Relaxed structures: Pm-3m LiTl(110) on Im-3m Na(110)

3 cells of LiTl(110) on 4 of Na(110), with [1-11] along [1-10]; the film is strained by −0.4% and −0.4% in the plane and +0.4% along its normal. The learned potential PET-MAD placed the film on the substrate, for up to three pairs of terminations. DFT then relaxed up to 6 Å on each side of the interface, with the rest of the substrate held and the rest of the film rigid, and the same atoms of each slab alone.

The interface (15 Li, 16 Na and 15 Tl atoms), relaxed in r2SCAN+rVV10:
46
Lattice="-4.8305 3.4157 0 -4.8305 -6.8314 0 0 0 34.56" pbc="T T F"
Na -8.452 -1.709 6.655
Na -4.829 -1.709 6.655
Na -6.037 1.706 6.655
Na -2.414 1.706 6.655
Na -6.037 -3.421 9.61
Na -7.245 -0.005 9.61
Na -3.622 -0.005 9.61
Na -4.83 3.41 9.61
Na -8.414 -1.741 12.551
Na -4.784 -1.72 12.596
Na -5.995 1.681 12.552
Na -2.379 1.656 12.596
Na -5.949 -3.477 15.544
Na -7.209 -0.005 15.498
Na -4.706 3.31 15.509
Na -3.552 -0.05 15.667
Tl -5.91 1.575 18.069
Tl -7.614 -4.14 18.167
Tl -4.235 -2.957 18.184
Li -5.172 -5.746 18.341
Li -6.674 -1.338 18.319
Li -3.489 -0.14 18.534
Li -5.92 -3.555 20.574
Li -2.667 -2.396 20.603
Tl -8.328 -1.845 20.617
Li -4.325 2.119 20.604
Tl -5.142 -0.727 20.666
Tl -1.855 0.447 20.674
Li -5.107 -5.834 23.032
Tl -7.522 -4.126 23.032
Tl -4.302 -2.988 23.032
Li -6.717 -1.28 23.032
Li -3.497 -0.141 23.032
Tl -5.912 1.567 23.032
Li -5.919 -3.557 25.337
Li -2.699 -2.418 25.337
Li -4.309 2.136 25.337
Tl -8.335 -1.851 25.526
Tl -5.115 -0.712 25.526
Tl -1.894 0.426 25.526
Tl -7.532 -4.133 27.8
Tl -4.311 -2.994 27.8
Tl -5.921 1.56 27.8
Li -5.116 -5.839 27.909
Li -6.726 -1.285 27.909
Li -3.506 -0.147 27.909

The slab of Im-3m Na(110) alone (16 Na atoms), relaxed in r2SCAN+rVV10:
16
Lattice="-4.8305 3.4157 0 -4.8305 -6.8314 0 0 0 22.4" pbc="T T F"
Na -8.452 -1.709 6.774
Na -4.829 -1.709 6.774
Na -6.037 1.706 6.774
Na -2.414 1.706 6.774
Na -6.037 -3.421 9.729
Na -7.245 -0.005 9.729
Na -3.622 -0.005 9.729
Na -4.83 3.41 9.729
Na -7.241 -5.103 12.707
Na -8.438 -1.713 12.708
Na -4.816 -1.717 12.704
Na -6.043 1.695 12.696
Na -4.823 -6.814 15.682
Na -6.012 -3.422 15.712
Na -2.419 -3.414 15.709
Na -3.617 -0.013 15.686

The strained slab of Pm-3m LiTl(110) alone (15 Li and 15 Tl atoms), relaxed in r2SCAN+rVV10:
30
Lattice="-4.8305 3.4157 0 -4.8305 -6.8314 0 0 0 23.04" pbc="T T F"
Li -6.712 -1.295 6.63
Li -5.118 -5.83 6.656
Tl -7.539 -4.127 6.75
Li -3.498 -0.138 6.655
Tl -5.918 1.561 6.748
Tl -4.296 -2.996 6.754
Tl -8.32 -1.85 9.044
Tl -5.12 -0.717 9.047
Tl -1.891 0.424 9.047
Li -5.909 -3.568 9.219
Li -2.69 -2.409 9.225
Li -4.297 2.13 9.223
Li -5.102 -5.837 11.534
Tl -7.517 -4.129 11.534
Tl -4.297 -2.99 11.534
Li -6.712 -1.282 11.534
Li -3.491 -0.144 11.534
Tl -5.907 1.564 11.534
Li -5.914 -3.559 13.839
Li -2.693 -2.421 13.839
Li -4.304 2.134 13.839
Tl -8.33 -1.854 14.028
Tl -5.109 -0.715 14.028
Tl -1.889 0.424 14.028
Tl -7.526 -4.136 16.302
Tl -4.306 -2.997 16.302
Tl -5.916 1.557 16.302
Li -5.111 -5.842 16.41
Li -6.721 -1.288 16.41
Li -3.5 -0.149 16.41
